Relaxed crystal structures

AlCrCl6 (C2), relaxed in r2SCAN+U:
{"group": "C2", "cell": {"a": 5.997, "b": 10.384, "c": 6.35, "beta": 107.68}, "sites": [["Al", "2a", 0, 0, 0], ["Cr", "2a", 0, 0.3332, 0], ["Cl", "4c", 0.2117, 0.1646, 0.2206], ["Cl", "4c", 0.2473, 0.9884, 0.7805], ["Cl", "4c", 0.2531, 0.3468, 0.7804]]}

MnCrF5 (C2/c), relaxed in r2SCAN+U:
{"group": "C2/c", "cell": {"a": 7.366, "b": 7.617, "c": 7.398, "beta": 120.44}, "sites": [["Mn", "4c", 0.25, 0.25, 0], ["Cr", "4d", 0.25, 0.25, 0.5], ["F", "4e", 0, 0.1864, 0.25], ["F", "8f", 0.1028, 0.2264, 0.6519], ["F", "8f", 0.1862, 0.4917, 0.459]]}
